Relaxed structures: P-3m1 Ta2C(10-10) on Pbca HfO2(010)

5 cells of Ta2C(10-10) on 3 of HfO2(010), with [0001] along [100]; the film is strained by +2.1% and +0.8% in the plane and −1.0% along its normal. The learned potential PET-MAD placed the film on the substrate, for up to three pairs of terminations. DFT then relaxed up to 6 Å on each side of the interface, with the rest of the substrate held and the rest of the film rigid, and the same atoms of each slab alone.

The interface (25 C, 48 Hf, 96 O and 50 Ta atoms), relaxed in r2SCAN+rVV10:
219
Lattice="5.037 0 0 0 15.6414 0 0 0 46.08" pbc="T T F"
O 2.057 3.417 6.635
O 4.573 4.408 6.637
O 2.057 8.63 6.635
O 4.573 9.621 6.637
O 2.057 13.844 6.635
O 4.573 14.835 6.637
Hf 3.691 2.945 7.643
Hf 1.172 4.876 7.642
Hf 3.691 8.159 7.643
Hf 1.172 10.09 7.642
Hf 3.691 13.372 7.643
Hf 1.172 15.304 7.642
O 2.486 1.197 8.45
O 2.486 6.411 8.45
O 2.486 11.624 8.45
O 5.004 1.41 8.451
O 5.004 6.624 8.451
O 5.004 11.838 8.451
O 0.038 3.9 9.063
O 2.557 3.921 9.063
O 0.038 9.114 9.063
O 2.557 9.134 9.063
O 0.038 14.328 9.063
O 2.557 14.348 9.063
Hf 3.79 0.232 9.898
Hf 1.271 2.375 9.898
Hf 3.79 5.445 9.898
Hf 1.271 7.589 9.898
Hf 3.79 10.659 9.898
Hf 1.271 12.803 9.898
O 0.634 0.657 10.841
O 3.152 1.951 10.842
O 0.634 5.871 10.841
O 3.152 7.165 10.842
O 0.634 11.085 10.841
O 3.152 12.379 10.842
O 0.655 3.249 11.657
O 3.173 4.573 11.656
O 0.655 8.463 11.657
O 3.173 9.787 11.656
O 0.655 13.677 11.657
O 3.173 15 11.656
Hf 3.807 2.79 12.598
Hf 1.288 5.031 12.598
Hf 3.807 8.004 12.598
Hf 1.288 10.245 12.598
Hf 3.807 13.217 12.598
Hf 1.288 15.458 12.598
O 5.025 1.242 13.511
O 2.506 1.365 13.511
O 5.025 6.456 13.511
O 2.506 6.578 13.511
O 5.025 11.67 13.511
O 2.506 11.792 13.511
O 2.531 3.849 13.98
O 0.012 3.972 13.98
O 2.531 9.063 13.98
O 0.012 9.185 13.98
O 2.531 14.277 13.98
O 0.012 14.399 13.98
Hf 3.749 0.183 14.894
Hf 1.23 2.424 14.894
Hf 3.749 5.397 14.894
Hf 1.23 7.638 14.894
Hf 3.749 10.61 14.894
Hf 1.23 12.852 14.894
O 1.856 0.645 15.828
O 4.375 1.962 15.828
O 1.856 5.859 15.828
O 4.375 7.176 15.828
O 1.856 11.073 15.828
O 4.375 12.389 15.828
O 1.856 3.252 16.648
O 4.375 4.569 16.648
O 1.856 8.466 16.648
O 4.375 9.783 16.648
O 1.856 13.679 16.648
O 4.375 14.996 16.648
Hf 3.749 2.79 17.581
Hf 1.23 5.031 17.581
Hf 3.749 8.004 17.581
Hf 1.23 10.245 17.581
Hf 3.749 13.217 17.581
Hf 1.23 15.458 17.581
O 2.531 1.242 18.495
O 0.012 1.365 18.495
O 2.531 6.456 18.495
O 0.012 6.578 18.495
O 2.531 11.67 18.495
O 0.012 11.792 18.495
O 5.025 3.849 18.964
O 2.506 3.972 18.964
O 5.025 9.063 18.964
O 2.506 9.185 18.964
O 5.025 14.277 18.964
O 2.506 14.399 18.964
Hf 3.807 0.183 19.878
Hf 1.288 2.424 19.878
Hf 3.807 5.397 19.878
Hf 1.288 7.638 19.878
Hf 3.807 10.61 19.878
Hf 1.288 12.852 19.878
O 3.189 1.966 20.787
O 0.652 5.875 20.833
O 3.189 7.171 20.82
O 3.158 12.368 20.842
O 0.614 0.675 20.857
O 0.641 11.091 20.862
O 0.7 3.263 21.617
O 3.189 4.562 21.602
O 0.696 8.477 21.631
O 3.187 9.769 21.641
O 0.638 13.68 21.619
O 3.148 14.973 21.621
Hf 3.855 2.804 22.511
Hf 1.354 5.115 22.565
Hf 3.867 7.994 22.579
Hf 1.337 10.271 22.601
Hf 3.831 13.187 22.598
Hf 1.244 15.451 22.566
O 2.507 1.331 23.395
O 2.62 6.567 23.493
O 0.086 6.514 23.593
O 0.05 11.722 23.632
O 2.58 11.735 23.575
O 5.005 1.352 23.674
O 0.056 4.023 23.83
O 2.633 3.885 23.935
O 0.063 9.173 23.938
O 2.501 14.269 23.928
O 5.019 14.442 23.931
O 2.608 9.093 24.024
Hf 1.296 2.606 24.747
Hf 3.584 0.162 24.794
Hf 1.352 7.678 24.899
Hf 3.858 10.552 24.937
Hf 3.873 5.314 24.982
Hf 1.32 12.89 24.998
O 2.161 5.991 25.905
O 2.253 1.238 25.997
O 4.7 6.913 26.133
O 4.635 12.851 26.138
O 2.39 11.442 26.212
O 4.786 0.433 26.385
Ta 0.74 5.12 27.242
Ta 0.671 2.01 27.401
Ta 0.577 11.331 27.427
Ta 0.618 14.478 27.423
Ta 0.435 8.438 27.503
Ta 3.133 6.792 27.769
Ta 3.209 12.984 27.793
Ta 3.184 0.464 27.913
Ta 3.061 9.903 27.93
Ta 3.402 3.636 28.137
C 2.077 5.181 28.907
C 2.127 2.064 28.963
C 2.013 8.294 28.955
C 2.035 11.448 28.995
C 2.091 14.532 28.956
Ta 0.781 6.708 29.838
Ta 0.796 0.484 29.851
Ta 0.823 3.619 29.875
Ta 0.735 9.862 29.931
Ta 0.781 12.98 29.882
Ta 3.329 8.3 30.637
Ta 3.376 2.023 30.706
Ta 3.357 5.197 30.687
Ta 3.346 11.434 30.658
Ta 3.348 14.542 30.652
C 2.114 0.464 31.612
C 2.122 3.611 31.619
C 2.096 6.743 31.6
C 2.127 9.86 31.622
C 2.116 12.993 31.617
Ta 0.831 2.032 32.498
Ta 0.831 5.16 32.498
Ta 0.831 8.289 32.498
Ta 0.831 11.417 32.498
Ta 0.831 14.545 32.498
Ta 3.384 0.502 33.384
Ta 3.384 3.63 33.384
Ta 3.384 6.758 33.384
Ta 3.384 9.886 33.384
Ta 3.384 13.015 33.384
C 2.109 2.051 34.271
C 2.109 5.179 34.271
C 2.109 8.308 34.271
C 2.109 11.436 34.271
C 2.109 14.564 34.271
Ta 0.845 0.483 35.176
Ta 0.845 3.611 35.176
Ta 0.845 6.739 35.176
Ta 0.845 9.868 35.176
Ta 0.845 12.996 35.176
Ta 3.412 2.05 35.992
Ta 3.412 5.179 35.992
Ta 3.412 8.307 35.992
Ta 3.412 11.435 35.992
Ta 3.412 14.563 35.992
C 2.148 0.487 36.941
C 2.148 3.615 36.941
C 2.148 6.744 36.941
C 2.148 9.872 36.941
C 2.148 13 36.941
Ta 0.949 2.05 37.897
Ta 0.949 5.178 37.897
Ta 0.949 8.306 37.897
Ta 0.949 11.434 37.897
Ta 0.949 14.563 37.897
Ta 3.375 0.487 38.691
Ta 3.375 3.615 38.691
Ta 3.375 6.744 38.691
Ta 3.375 9.872 38.691
Ta 3.375 13 38.691
C 2.326 2.049 39.427
C 2.326 5.178 39.427
C 2.326 8.306 39.427
C 2.326 11.434 39.427
C 2.326 14.562 39.427

The strained slab of P-3m1 Ta2C(10-10) alone (25 C and 50 Ta atoms), relaxed in r2SCAN+rVV10:
75
Lattice="5.037 0 0 0 15.6414 0 0 0 25.6" pbc="T T F"
Ta 0.783 2.059 6.754
Ta 0.784 5.187 6.753
Ta 0.783 8.314 6.754
Ta 0.783 11.444 6.754
Ta 0.784 14.571 6.754
Ta 3.436 0.496 7.502
Ta 3.437 3.624 7.502
Ta 3.437 6.752 7.502
Ta 3.436 9.881 7.502
Ta 3.437 13.009 7.502
C 2.17 2.06 8.363
C 2.169 5.188 8.363
C 2.17 8.316 8.363
C 2.17 11.444 8.363
C 2.17 14.573 8.363
Ta 0.914 0.495 9.291
Ta 0.914 3.623 9.292
Ta 0.914 6.751 9.292
Ta 0.914 9.88 9.291
Ta 0.914 13.008 9.292
Ta 3.456 2.064 10.132
Ta 3.456 5.192 10.132
Ta 3.456 8.32 10.132
Ta 3.456 11.448 10.132
Ta 3.456 14.577 10.132
C 2.201 0.496 11.052
C 2.201 3.624 11.052
C 2.201 6.752 11.052
C 2.201 9.88 11.052
C 2.201 13.009 11.052
Ta 0.924 2.049 11.927
Ta 0.924 5.177 11.927
Ta 0.924 8.305 11.927
Ta 0.924 11.434 11.927
Ta 0.924 14.562 11.927
Ta 3.477 0.519 12.813
Ta 3.477 3.647 12.813
Ta 3.477 6.775 12.813
Ta 3.477 9.903 12.813
Ta 3.477 13.032 12.813
C 2.203 2.068 13.7
C 2.203 5.196 13.7
C 2.203 8.325 13.7
C 2.203 11.453 13.7
C 2.203 14.581 13.7
Ta 0.939 0.5 14.605
Ta 0.939 3.628 14.605
Ta 0.939 6.756 14.605
Ta 0.939 9.885 14.605
Ta 0.939 13.013 14.605
Ta 3.506 2.067 15.421
Ta 3.506 5.196 15.421
Ta 3.506 8.324 15.421
Ta 3.506 11.452 15.421
Ta 3.506 14.58 15.421
C 2.242 0.504 16.369
C 2.242 3.632 16.369
C 2.242 6.76 16.369
C 2.242 9.889 16.369
C 2.242 13.017 16.369
Ta 1.042 2.066 17.325
Ta 1.042 5.195 17.325
Ta 1.042 8.323 17.325
Ta 1.042 11.451 17.325
Ta 1.042 14.58 17.325
Ta 3.469 0.504 18.12
Ta 3.469 3.632 18.12
Ta 3.469 6.761 18.12
Ta 3.469 9.889 18.12
Ta 3.469 13.017 18.12
C 2.42 2.066 18.856
C 2.42 5.194 18.856
C 2.42 8.323 18.856
C 2.42 11.451 18.856
C 2.42 14.579 18.856

The interface (25 C, 48 Hf, 96 O and 50 Ta atoms), relaxed in r2SCAN+rVV10:
219
Lattice="5.037 0 0 0 15.6414 0 0 0 46.08" pbc="T T F"
O 2.057 3.417 6.513
O 4.573 4.408 6.516
O 2.057 8.63 6.513
O 4.573 9.621 6.516
O 2.057 13.844 6.513
O 4.573 14.835 6.516
Hf 3.691 2.945 7.521
Hf 1.172 4.876 7.52
Hf 3.691 8.159 7.521
Hf 1.172 10.09 7.52
Hf 3.691 13.372 7.521
Hf 1.172 15.304 7.52
O 2.486 1.197 8.329
O 5.004 1.41 8.329
O 2.486 6.411 8.329
O 5.004 6.624 8.329
O 2.486 11.624 8.329
O 5.004 11.838 8.329
O 0.038 3.9 8.942
O 2.557 3.921 8.941
O 0.038 9.114 8.942
O 2.557 9.134 8.941
O 0.038 14.328 8.942
O 2.557 14.348 8.941
Hf 3.79 0.232 9.777
Hf 1.271 2.375 9.777
Hf 3.79 5.445 9.777
Hf 1.271 7.589 9.777
Hf 3.79 10.659 9.777
Hf 1.271 12.803 9.777
O 0.634 0.657 10.719
O 3.152 1.951 10.721
O 0.634 5.871 10.719
O 3.152 7.165 10.721
O 0.634 11.085 10.719
O 3.152 12.379 10.721
O 0.655 3.249 11.535
O 3.173 4.573 11.535
O 0.655 8.463 11.535
O 3.173 9.787 11.535
O 0.655 13.677 11.535
O 3.173 15 11.535
Hf 3.807 2.79 12.476
Hf 1.288 5.031 12.476
Hf 3.807 8.004 12.476
Hf 1.288 10.245 12.476
Hf 3.807 13.217 12.476
Hf 1.288 15.458 12.476
O 5.025 1.242 13.39
O 2.506 1.365 13.39
O 5.025 6.456 13.39
O 2.506 6.578 13.39
O 5.025 11.67 13.39
O 2.506 11.792 13.39
O 2.531 3.849 13.859
O 0.012 3.972 13.859
O 2.531 9.063 13.859
O 0.012 9.185 13.859
O 2.531 14.277 13.859
O 0.012 14.399 13.859
Hf 3.749 0.183 14.773
Hf 1.23 2.424 14.773
Hf 3.749 5.397 14.773
Hf 1.23 7.638 14.773
Hf 3.749 10.61 14.773
Hf 1.23 12.852 14.773
O 1.856 0.645 15.707
O 4.375 1.962 15.707
O 1.856 5.859 15.707
O 4.375 7.176 15.707
O 1.856 11.073 15.707
O 4.375 12.389 15.707
O 1.856 3.252 16.526
O 4.375 4.569 16.526
O 1.856 8.466 16.526
O 4.375 9.783 16.526
O 1.856 13.679 16.526
O 4.375 14.996 16.526
Hf 3.749 2.79 17.46
Hf 1.23 5.031 17.46
Hf 3.749 8.004 17.46
Hf 1.23 10.245 17.46
Hf 3.749 13.217 17.46
Hf 1.23 15.458 17.46
O 2.531 1.242 18.374
O 0.012 1.365 18.374
O 2.531 6.456 18.374
O 0.012 6.578 18.374
O 2.531 11.67 18.374
O 0.012 11.792 18.374
O 5.025 3.849 18.843
O 2.506 3.972 18.843
O 5.025 9.063 18.843
O 2.506 9.185 18.843
O 5.025 14.277 18.843
O 2.506 14.399 18.843
Hf 3.807 0.183 19.757
Hf 1.288 2.424 19.757
Hf 3.807 5.397 19.757
Hf 1.288 7.638 19.757
Hf 3.807 10.61 19.757
Hf 1.288 12.852 19.757
O 0.621 0.669 20.742
O 3.188 1.961 20.693
O 0.622 5.876 20.719
O 3.167 7.163 20.704
O 0.65 11.087 20.707
O 3.197 12.391 20.68
O 0.661 3.242 21.508
O 3.159 4.537 21.509
O 0.646 8.488 21.487
O 3.179 9.781 21.505
O 0.669 13.689 21.483
O 3.164 14.973 21.507
Hf 1.295 5.059 22.434
Hf 1.307 10.257 22.443
Hf 3.853 13.225 22.435
Hf 3.833 2.791 22.462
Hf 3.803 8.018 22.454
Hf 1.298 15.46 22.455
O 2.516 1.308 23.274
O 2.515 6.504 23.313
O 2.574 11.796 23.307
O 0.088 11.732 23.45
O 0.036 6.63 23.463
O 0.021 1.366 23.601
O 0.028 4.078 23.766
O 2.53 9.106 23.836
O 0.045 9.195 23.826
O 0.036 14.421 23.785
O 2.561 3.9 23.927
O 2.532 14.264 23.874
Hf 3.741 0.102 24.697
Hf 3.771 5.517 24.667
Hf 3.79 10.61 24.653
Hf 1.332 2.493 24.805
Hf 1.209 7.731 24.933
Hf 1.369 12.793 24.884
O 3.028 7.246 25.625
O 2.905 1.661 25.749
O 2.234 11.274 25.778
O 4.68 12.391 25.923
O 0.242 6.105 26.015
O 0.235 3.165 26.3
Ta 4.165 7.786 27.323
Ta 4.225 1.586 27.426
Ta 4.249 14.057 27.374
Ta 4.506 4.66 27.495
Ta 4.251 11.001 27.514
C 3.058 0.014 28.2
C 3.098 3.158 28.224
C 3.106 6.218 28.225
C 3.043 9.397 28.174
C 3.027 12.526 28.231
Ta 1.839 14.105 29.009
Ta 1.903 1.569 29.149
Ta 1.927 4.701 29.12
Ta 1.875 7.829 29.069
Ta 1.865 10.946 29.146
Ta 4.412 0.002 30.018
Ta 4.431 6.286 30.037
Ta 4.407 9.381 30.019
Ta 4.392 12.524 30.025
Ta 4.431 3.105 30.065
C 3.114 1.561 30.909
C 3.122 4.703 30.899
C 3.096 7.829 30.881
C 3.107 10.955 30.901
C 3.085 14.087 30.873
Ta 1.843 3.138 31.785
Ta 1.843 6.267 31.773
Ta 1.836 9.383 31.776
Ta 1.828 12.535 31.769
Ta 1.838 15.636 31.77
Ta 4.378 1.58 32.681
Ta 4.378 4.709 32.681
Ta 4.378 7.837 32.681
Ta 4.378 10.965 32.681
Ta 4.378 14.093 32.681
C 3.104 0.001 33.568
C 3.104 3.13 33.568
C 3.104 6.258 33.568
C 3.104 9.386 33.568
C 3.104 12.514 33.568
Ta 1.825 1.546 34.454
Ta 1.825 4.675 34.454
Ta 1.825 7.803 34.454
Ta 1.825 10.931 34.454
Ta 1.825 14.059 34.454
Ta 4.362 3.124 35.371
Ta 4.362 6.252 35.371
Ta 4.362 9.381 35.371
Ta 4.362 12.509 35.371
Ta 4.362 15.637 35.371
C 3.104 1.555 36.249
C 3.104 4.684 36.249
C 3.104 7.812 36.249
C 3.104 10.94 36.249
C 3.104 14.069 36.249
Ta 1.766 3.115 37.056
Ta 1.766 6.243 37.056
Ta 1.766 9.371 37.056
Ta 1.766 12.5 37.056
Ta 1.766 15.628 37.056
Ta 4.268 1.554 38.069
Ta 4.268 4.683 38.069
Ta 4.268 7.811 38.069
Ta 4.268 10.939 38.069
Ta 4.268 14.067 38.069
C 3.029 3.117 38.974
C 3.029 6.245 38.974
C 3.029 9.373 38.974
C 3.029 12.502 38.974
C 3.029 15.63 38.974
Ta 1.761 1.55 39.511
Ta 1.761 4.678 39.511
Ta 1.761 7.806 39.511
Ta 1.761 10.935 39.511
Ta 1.761 14.063 39.511

The strained slab of P-3m1 Ta2C(10-10) alone (25 C and 50 Ta atoms), relaxed in r2SCAN+rVV10:
75
Lattice="5.037 0 0 0 15.6414 0 0 0 25.6" pbc="T T F"
Ta 4.417 1.717 6.835
Ta 4.417 4.846 6.835
Ta 4.417 7.974 6.835
Ta 4.417 11.102 6.835
Ta 4.417 14.231 6.835
C 3.115 0.153 7.367
C 3.115 3.281 7.367
C 3.115 6.409 7.367
C 3.115 9.538 7.367
C 3.115 12.666 7.367
Ta 1.891 1.716 8.277
Ta 1.891 4.845 8.277
Ta 1.891 7.973 8.277
Ta 1.891 11.101 8.277
Ta 1.891 14.23 8.277
Ta 4.386 0.155 9.288
Ta 4.386 3.284 9.288
Ta 4.386 6.412 9.288
Ta 4.386 9.54 9.288
Ta 4.386 12.668 9.288
C 3.054 1.716 10.126
C 3.054 4.845 10.126
C 3.054 7.973 10.126
C 3.054 11.101 10.126
C 3.054 14.23 10.126
Ta 1.791 0.148 10.997
Ta 1.791 3.277 10.997
Ta 1.791 6.405 10.997
Ta 1.791 9.533 10.997
Ta 1.791 12.661 10.997
Ta 4.331 1.726 11.913
Ta 4.331 4.854 11.913
Ta 4.331 7.982 11.913
Ta 4.331 11.11 11.913
Ta 4.331 14.239 11.913
C 3.056 0.147 12.8
C 3.056 3.275 12.8
C 3.056 6.403 12.8
C 3.056 9.531 12.8
C 3.056 12.66 12.8
Ta 1.778 1.692 13.686
Ta 1.778 4.82 13.686
Ta 1.778 7.948 13.686
Ta 1.778 11.077 13.686
Ta 1.778 14.205 13.686
Ta 4.315 0.141 14.603
Ta 4.315 3.269 14.603
Ta 4.315 6.398 14.603
Ta 4.315 9.526 14.603
Ta 4.315 12.654 14.603
C 3.056 1.701 15.48
C 3.056 4.829 15.48
C 3.056 7.957 15.48
C 3.056 11.086 15.48
C 3.056 14.214 15.48
Ta 1.719 0.132 16.287
Ta 1.719 3.26 16.287
Ta 1.719 6.388 16.287
Ta 1.719 9.517 16.287
Ta 1.719 12.645 16.287
Ta 4.22 1.7 17.301
Ta 4.22 4.828 17.301
Ta 4.22 7.956 17.301
Ta 4.22 11.085 17.301
Ta 4.22 14.213 17.301
C 2.981 0.134 18.206
C 2.981 3.262 18.206
C 2.981 6.39 18.206
C 2.981 9.519 18.206
C 2.981 12.647 18.206
Ta 1.713 1.695 18.743
Ta 1.713 4.824 18.743
Ta 1.713 7.952 18.743
Ta 1.713 11.08 18.743
Ta 1.713 14.208 18.743

The interface (25 C, 48 Hf, 96 O and 50 Ta atoms), relaxed in r2SCAN+rVV10:
219
Lattice="5.037 0 0 0 15.6414 0 0 0 46.08" pbc="T T F"
O 2.057 3.417 6.934
O 4.573 4.408 6.937
O 2.057 8.63 6.934
O 4.573 9.621 6.937
O 2.057 13.844 6.934
O 4.573 14.835 6.937
Hf 3.691 2.945 7.943
Hf 1.172 4.876 7.942
Hf 3.691 8.159 7.943
Hf 1.172 10.09 7.942
Hf 3.691 13.372 7.943
Hf 1.172 15.304 7.942
O 2.486 1.197 8.75
O 2.486 6.411 8.75
O 2.486 11.624 8.75
O 5.004 1.41 8.751
O 5.004 6.624 8.751
O 5.004 11.838 8.751
O 0.038 3.9 9.364
O 2.557 3.921 9.363
O 0.038 9.114 9.364
O 2.557 9.134 9.363
O 0.038 14.328 9.364
O 2.557 14.348 9.363
Hf 3.79 0.232 10.198
Hf 1.271 2.375 10.198
Hf 3.79 5.445 10.198
Hf 1.271 7.589 10.198
Hf 3.79 10.659 10.198
Hf 1.271 12.803 10.198
O 0.634 0.657 11.141
O 3.152 1.951 11.142
O 0.634 5.871 11.141
O 3.152 7.165 11.142
O 0.634 11.085 11.141
O 3.152 12.379 11.142
O 0.655 3.249 11.957
O 3.173 4.573 11.956
O 0.655 8.463 11.957
O 3.173 9.787 11.956
O 0.655 13.677 11.957
O 3.173 15 11.956
Hf 3.807 2.79 12.898
Hf 1.288 5.031 12.898
Hf 3.807 8.004 12.898
Hf 1.288 10.245 12.898
Hf 3.807 13.217 12.898
Hf 1.288 15.458 12.898
O 5.025 1.242 13.811
O 2.506 1.365 13.811
O 5.025 6.456 13.811
O 2.506 6.578 13.811
O 5.025 11.67 13.811
O 2.506 11.792 13.811
O 2.531 3.849 14.28
O 0.012 3.972 14.28
O 2.531 9.063 14.28
O 0.012 9.185 14.28
O 2.531 14.277 14.28
O 0.012 14.399 14.28
Hf 3.749 0.183 15.194
Hf 1.23 2.424 15.194
Hf 3.749 5.397 15.194
Hf 1.23 7.638 15.194
Hf 3.749 10.61 15.194
Hf 1.23 12.852 15.194
O 1.856 0.645 16.128
O 4.375 1.962 16.128
O 1.856 5.859 16.128
O 4.375 7.176 16.128
O 1.856 11.073 16.128
O 4.375 12.389 16.128
O 1.856 3.252 16.948
O 4.375 4.569 16.948
O 1.856 8.466 16.948
O 4.375 9.783 16.948
O 1.856 13.679 16.948
O 4.375 14.996 16.948
Hf 3.749 2.79 17.881
Hf 1.23 5.031 17.881
Hf 3.749 8.004 17.881
Hf 1.23 10.245 17.881
Hf 3.749 13.217 17.881
Hf 1.23 15.458 17.881
O 2.531 1.242 18.795
O 0.012 1.365 18.795
O 2.531 6.456 18.795
O 0.012 6.578 18.795
O 2.531 11.67 18.795
O 0.012 11.792 18.795
O 5.025 3.849 19.264
O 2.506 3.972 19.264
O 5.025 9.063 19.264
O 2.506 9.185 19.264
O 5.025 14.277 19.264
O 2.506 14.399 19.264
Hf 3.807 0.183 20.178
Hf 1.288 2.424 20.178
Hf 3.807 5.397 20.178
Hf 1.288 7.638 20.178
Hf 3.807 10.61 20.178
Hf 1.288 12.852 20.178
O 0.642 0.646 21.134
O 0.651 5.856 21.121
O 3.154 7.134 21.149
O 3.184 12.391 21.108
O 3.124 1.907 21.196
O 0.608 11.127 21.155
O 0.647 3.25 21.913
O 3.175 4.551 21.941
O 0.668 8.466 21.882
O 3.161 9.73 21.889
O 0.714 13.704 21.924
O 3.215 14.99 21.928
Hf 1.341 10.235 22.798
Hf 3.902 13.19 22.829
Hf 3.802 2.811 22.911
Hf 1.33 5.09 22.897
Hf 3.795 7.902 22.915
Hf 1.378 15.537 22.859
O 2.606 11.686 23.706
O 0.034 6.518 23.781
O 0.011 1.377 23.872
O 2.545 6.486 23.948
O 5.012 9.256 24.044
O 0.093 11.806 23.983
O 2.537 1.263 24.052
O 0.043 4.021 24.161
O 2.655 14.247 24.184
O 0.134 14.473 24.19
O 2.538 9.086 24.277
O 2.575 3.826 24.383
Hf 3.883 0.081 25.132
Hf 3.791 10.566 25.107
Hf 3.874 5.394 25.159
Hf 1.423 12.932 25.151
Hf 1.112 2.506 25.363
Hf 1.08 8.203 25.484
O 4.104 7.493 25.929
O 2.931 12.2 26.243
C 0.197 0.715 26.709
C 0.488 9.921 26.689
C 0.11 3.752 26.835
C 0.109 6.687 26.772
O 2.667 14.929 26.846
O 2.495 2.197 26.94
C 0.32 13.137 26.938
O 2.533 5.335 26.96
O 3.123 9.91 26.966
Ta 4.319 11.508 27.78
Ta 4.271 2.192 27.888
Ta 4.2 8.42 27.87
Ta 4.403 14.663 27.875
Ta 4.254 5.221 28.047
Ta 1.755 0.609 28.333
Ta 1.737 3.754 28.357
Ta 1.737 9.934 28.439
Ta 1.86 13.033 28.408
Ta 1.736 6.801 28.461
C 0.68 2.149 29.462
C 0.694 5.289 29.544
C 0.616 8.384 29.467
C 0.693 11.537 29.466
C 0.772 14.626 29.458
Ta 4.499 0.572 30.384
Ta 4.484 3.688 30.425
Ta 4.446 6.847 30.439
Ta 4.456 9.994 30.394
Ta 4.484 13.092 30.372
Ta 2.005 2.144 31.161
Ta 2.014 5.272 31.186
Ta 1.986 8.399 31.171
Ta 1.991 11.533 31.196
Ta 2.019 14.667 31.167
C 0.77 0.581 32.127
C 0.77 3.709 32.127
C 0.77 6.837 32.127
C 0.77 9.966 32.127
C 0.77 13.094 32.127
Ta 4.528 2.126 33.013
Ta 4.528 5.254 33.013
Ta 4.528 8.382 33.013
Ta 4.528 11.511 33.013
Ta 4.528 14.639 33.013
Ta 2.044 0.596 33.899
Ta 2.044 3.724 33.899
Ta 2.044 6.852 33.899
Ta 2.044 9.98 33.899
Ta 2.044 13.109 33.899
C 0.768 2.149 34.788
C 0.768 5.278 34.788
C 0.768 8.406 34.788
C 0.768 11.534 34.788
C 0.768 14.662 34.788
Ta 4.55 0.579 35.664
Ta 4.55 3.708 35.664
Ta 4.55 6.836 35.664
Ta 4.55 9.964 35.664
Ta 4.55 13.093 35.664
Ta 2.048 2.148 36.565
Ta 2.048 5.277 36.565
Ta 2.048 8.405 36.565
Ta 2.048 11.533 36.565
Ta 2.048 14.662 36.565
C 0.767 0.583 37.442
C 0.767 3.711 37.442
C 0.767 6.84 37.442
C 0.767 9.968 37.442
C 0.767 13.096 37.442
Ta 4.523 2.146 38.309
Ta 4.523 5.274 38.309
Ta 4.523 8.403 38.309
Ta 4.523 11.531 38.309
Ta 4.523 14.659 38.309
Ta 2.107 0.583 39.079
Ta 2.107 3.711 39.079
Ta 2.107 6.839 39.079
Ta 2.107 9.968 39.079
Ta 2.107 13.096 39.079

The strained slab of P-3m1 Ta2C(10-10) alone (25 C and 50 Ta atoms), relaxed in r2SCAN+rVV10:
75
Lattice="5.037 0 0 0 15.6414 0 0 0 25.6" pbc="T T F"
C 0.97 0.572 6.729
C 0.97 3.7 6.729
C 0.969 6.829 6.729
C 0.969 9.957 6.729
C 0.97 13.085 6.729
Ta 4.923 2.136 7.445
Ta 4.922 5.264 7.445
Ta 4.922 8.393 7.446
Ta 4.922 11.521 7.445
Ta 4.923 14.649 7.445
Ta 2.292 0.573 8.275
Ta 2.292 3.701 8.275
Ta 2.292 6.829 8.275
Ta 2.292 9.957 8.275
Ta 2.292 13.086 8.275
C 1.086 2.136 9.223
C 1.086 5.264 9.223
C 1.086 8.393 9.223
C 1.086 11.521 9.223
C 1.086 14.649 9.223
Ta 4.838 0.571 10.14
Ta 4.838 3.699 10.14
Ta 4.838 6.828 10.141
Ta 4.838 9.956 10.141
Ta 4.838 13.084 10.14
Ta 2.344 2.141 11.006
Ta 2.344 5.269 11.006
Ta 2.344 8.398 11.006
Ta 2.344 11.526 11.006
Ta 2.344 14.654 11.006
C 1.081 0.574 11.902
C 1.081 3.702 11.902
C 1.081 6.83 11.902
C 1.081 9.959 11.902
C 1.081 13.087 11.902
Ta 4.839 2.119 12.789
Ta 4.839 5.247 12.789
Ta 4.839 8.375 12.789
Ta 4.839 11.504 12.789
Ta 4.839 14.632 12.789
Ta 2.356 0.589 13.675
Ta 2.356 3.717 13.675
Ta 2.356 6.845 13.675
Ta 2.356 9.973 13.675
Ta 2.356 13.102 13.675
C 1.08 2.142 14.564
C 1.08 5.27 14.564
C 1.08 8.399 14.564
C 1.08 11.527 14.564
C 1.08 14.655 14.564
Ta 4.861 0.572 15.44
Ta 4.861 3.701 15.44
Ta 4.861 6.829 15.44
Ta 4.861 9.957 15.44
Ta 4.861 13.085 15.44
Ta 2.36 2.141 16.341
Ta 2.36 5.27 16.341
Ta 2.36 8.398 16.341
Ta 2.36 11.526 16.341
Ta 2.36 14.654 16.341
C 1.078 0.576 17.218
C 1.078 3.704 17.218
C 1.078 6.833 17.218
C 1.078 9.961 17.218
C 1.078 13.089 17.218
Ta 4.835 2.139 18.085
Ta 4.835 5.267 18.085
Ta 4.835 8.396 18.085
Ta 4.835 11.524 18.085
Ta 4.835 14.652 18.085
Ta 2.419 0.576 18.855
Ta 2.419 3.704 18.855
Ta 2.419 6.832 18.855
Ta 2.419 9.96 18.855
Ta 2.419 13.089 18.855
